Relaxed structures: R-3m RbLuSe2(0001) on F-43m GaAs(111)B

4 cells of RbLuSe2(0001) on 4 of GaAs(111)B, with [2-1-10] along [10-1]; the film is strained by −2.8% and −2.8% in the plane and +2.0% along its normal. The learned potential PET-MAD placed the film on the substrate, for up to three pairs of terminations. DFT then relaxed up to 6 Å on each side of the interface, with the rest of the substrate held and the rest of the film rigid, and the same atoms of each slab alone.

The interface (28 As, 28 Ga, 12 Lu, 12 Rb and 24 Se atoms), relaxed in r2SCAN+rVV10:
104
Lattice="7.9899 0 0 -3.9949 6.9194 0 0 0 60.48" pbc="T T F"
Ga 3.992 2.481 7.242
Ga -2.154 5.673 7.243
Ga 2.153 5.671 7.238
As -0.003 0.291 7.326
As -1.746 3.308 7.325
As 1.741 3.31 7.323
As 0 6.915 7.386
Ga 0.002 0.004 9.807
Ga -1.991 3.454 9.807
Ga 1.993 3.455 9.805
Ga 0.003 6.918 9.882
As 1.993 1.155 10.672
As 6.001 1.155 10.673
As 0.002 4.604 10.672
As 3.996 4.611 10.662
Ga 1.998 1.153 13.109
Ga 5.992 1.153 13.109
Ga 0 4.613 13.109
Ga 3.995 4.613 13.109
As 0 2.307 13.924
As 3.995 2.307 13.924
As -1.998 5.766 13.924
As 1.998 5.766 13.924
Ga 0 2.307 16.371
Ga 3.995 2.307 16.371
Ga -1.998 5.766 16.371
Ga 1.998 5.766 16.371
As 0 0 17.186
As 3.995 0 17.186
As -1.997 3.46 17.186
As 1.997 3.46 17.186
Ga 0 0 19.632
Ga 3.995 0 19.632
Ga -1.997 3.46 19.632
Ga 1.997 3.46 19.632
As 1.998 1.153 20.448
As 5.992 1.153 20.448
As 0 4.613 20.448
As 3.995 4.613 20.448
Ga 1.998 1.153 22.894
Ga 5.992 1.153 22.894
Ga 0 4.613 22.894
Ga 3.995 4.613 22.894
As -0.001 2.307 23.664
As 3.993 2.308 23.67
As -2 5.768 23.67
As 1.992 5.769 23.817
Ga -0.08 2.354 26.102
Ga 4.065 2.367 26.105
Ga -2.013 5.678 26.104
Ga 2.002 5.763 26.381
As 0.093 0.054 27.018
As 3.881 0.067 26.989
As 1.997 3.352 27.02
As 5.978 3.469 27.113
Ga 1.972 1.165 28.604
Rb 5.947 1.165 29.649
Rb -0.027 4.651 29.648
Se -0.04 2.335 31.925
Se 3.87 2.356 31.882
Se -2.098 5.858 31.88
Se 1.942 5.804 31.963
Lu 5.903 3.517 33.412
Lu 7.923 0.043 33.479
Lu 3.911 0.054 33.452
Lu 1.932 3.504 33.479
Se 5.916 1.22 35.036
Se -0.091 4.655 35.035
Se 3.938 4.651 35.049
Se 1.929 1.198 35.066
Rb -0.073 2.354 37.486
Rb 3.922 2.354 37.486
Rb -2.07 5.813 37.486
Rb 1.925 5.813 37.486
Se 3.922 0.046 39.94
Se 7.917 0.046 39.94
Se 1.925 3.506 39.94
Se 5.92 3.506 39.94
Lu 1.925 1.201 41.512
Lu 5.919 1.201 41.512
Lu -0.073 4.661 41.512
Lu 3.922 4.661 41.512
Se -0.072 2.355 43.082
Se 3.923 2.355 43.082
Se -2.07 5.814 43.082
Se 1.925 5.814 43.082
Rb 3.923 0.047 45.534
Rb 7.917 0.047 45.534
Rb 1.925 3.507 45.534
Rb 5.92 3.507 45.534
Se 1.924 1.199 47.928
Se 5.919 1.199 47.941
Se -0.074 4.659 47.941
Se 3.921 4.658 47.928
Lu -0.06 2.342 49.534
Lu 3.907 2.358 49.518
Lu -2.085 5.818 49.518
Lu 1.938 5.802 49.534
Se 7.941 0.034 51.112
Se 3.897 0.06 51.102
Se 1.949 3.494 51.112
Se 5.894 3.52 51.102
Rb 5.932 1.194 53.268
Rb -0.061 4.653 53.268

The strained slab of R-3m RbLuSe2(0001) alone (12 Lu, 12 Rb and 24 Se atoms), relaxed in r2SCAN+rVV10:
48
Lattice="7.9899 0 0 -3.9949 6.9194 0 0 0 38.4" pbc="T T F"
Rb 5.909 1.207 7.502
Rb -0.084 4.667 7.502
Se -0.058 2.346 9.616
Se 3.88 2.379 9.591
Se -2.112 5.839 9.591
Se 1.939 5.806 9.616
Lu 7.92 0.046 11.186
Lu 3.893 0.065 11.157
Lu 1.928 3.506 11.186
Lu 5.89 3.525 11.157
Se 1.913 1.208 12.745
Se 5.907 1.208 12.726
Se -0.085 4.668 12.726
Se 3.911 4.667 12.745
Rb -0.085 2.361 15.178
Rb 3.91 2.361 15.178
Rb -2.082 5.821 15.178
Rb 1.912 5.821 15.178
Se 3.91 0.053 17.632
Se 7.905 0.053 17.632
Se 1.912 3.513 17.632
Se 5.907 3.513 17.632
Lu 1.912 1.208 19.204
Lu 5.907 1.208 19.204
Lu -0.086 4.668 19.204
Lu 3.909 4.668 19.204
Se -0.085 2.362 20.774
Se 3.91 2.362 20.774
Se -2.082 5.822 20.774
Se 1.913 5.822 20.774
Rb 3.91 0.054 23.226
Rb 7.905 0.054 23.226
Rb 1.912 3.514 23.226
Rb 5.907 3.514 23.226
Se 1.911 1.206 25.62
Se 5.906 1.207 25.633
Se -0.086 4.666 25.633
Se 3.908 4.666 25.62
Lu -0.073 2.35 27.226
Lu 3.895 2.366 27.21
Lu -2.098 5.825 27.21
Lu 1.925 5.81 27.226
Se 7.929 0.042 28.804
Se 3.884 0.067 28.794
Se 1.936 3.501 28.804
Se 5.881 3.527 28.794
Rb 5.919 1.201 30.96
Rb -0.073 4.661 30.96

The interface (28 As, 28 Ga, 12 Lu, 12 Rb and 24 Se atoms), relaxed in r2SCAN+rVV10:
104
Lattice="7.9899 0 0 -3.9949 6.9194 0 0 0 64" pbc="T T F"
As -2.003 5.761 7.6
Ga -2.003 3.704 9.158
Ga -3.782 6.794 9.167
Ga -0.223 6.79 9.169
As 5.984 1.148 9.687
Ga 1.994 3.463 10.042
As 1.994 1.129 10.306
As -0.03 4.619 10.307
As 4.017 4.624 10.31
Ga 5.992 1.155 12.404
Ga 1.997 1.166 12.728
Ga 0.011 4.606 12.728
Ga 3.985 4.607 12.731
As 0 2.307 13.462
As 3.995 2.307 13.462
As -1.998 5.766 13.462
As 1.998 5.766 13.462
Ga 0 2.307 15.909
Ga 3.995 2.307 15.909
Ga -1.998 5.766 15.909
Ga 1.998 5.766 15.909
As 0 0 16.724
As 3.995 0 16.724
As -1.997 3.46 16.724
As 1.997 3.46 16.724
Ga 0 0 19.171
Ga 3.995 0 19.171
Ga -1.997 3.46 19.171
Ga 1.997 3.46 19.171
As 1.998 1.153 19.986
As 5.992 1.153 19.986
As 0 4.613 19.986
As 3.995 4.613 19.986
Ga 1.998 1.153 22.433
Ga 5.992 1.153 22.433
Ga 0 4.613 22.433
Ga 3.995 4.613 22.433
As 0 2.307 23.248
As 3.995 2.307 23.248
As -1.998 5.766 23.248
As 1.998 5.766 23.248
Ga -0.007 2.288 25.699
Ga 3.99 2.308 25.701
Ga -2.018 5.777 25.701
Ga 2.008 5.779 25.699
As 7.984 0.001 26.505
As -1.987 3.469 26.519
As 1.975 3.471 26.518
As -0.004 6.904 26.519
Ga 7.972 0.007 28.938
Ga 4 0.466 28.91
Ga 2.392 3.229 28.907
Ga 5.589 3.219 28.909
As 1.927 1.131 29.986
As 6.052 1.117 30.026
As 3.976 4.681 29.986
Rb 3.989 2.296 32.772
Rb -1.938 5.72 32.766
Se -1.964 3.425 35.133
Se 1.999 3.443 35.12
Se -3.981 6.895 35.106
Se 0.034 6.885 35.133
Lu 2.015 1.127 36.655
Lu 6.031 1.115 36.658
Lu 0.033 4.578 36.668
Lu 4.013 4.587 36.655
Se 0.03 2.271 38.263
Se 4.029 2.271 38.256
Se -1.968 5.733 38.261
Se 2.03 5.734 38.263
Rb -1.964 3.424 40.698
Rb 2.031 3.424 40.698
Rb -3.962 6.884 40.698
Rb 0.033 6.884 40.698
Se 2.031 1.116 43.152
Se 6.026 1.116 43.152
Se 0.033 4.576 43.152
Se 4.028 4.576 43.152
Lu 0.033 2.271 44.724
Lu 4.028 2.271 44.724
Lu -1.965 5.731 44.724
Lu 2.03 5.731 44.724
Se -1.964 3.425 46.294
Se 2.031 3.425 46.294
Se -3.961 6.884 46.294
Se 0.034 6.884 46.294
Rb 2.031 1.117 48.746
Rb 6.026 1.117 48.746
Rb 0.033 4.577 48.746
Rb 4.028 4.577 48.746
Se 0.032 2.269 51.14
Se 2.029 5.729 51.14
Se 4.027 2.27 51.152
Se -1.965 5.729 51.152
Lu -1.952 3.413 52.746
Lu 2.016 3.428 52.73
Lu -3.977 6.888 52.73
Lu 0.046 6.872 52.746
Se 2.005 1.13 54.314
Se 6.05 1.104 54.324
Se 0.057 4.564 54.324
Se 4.002 4.59 54.314
Rb 4.04 2.264 56.48
Rb -1.952 5.723 56.48
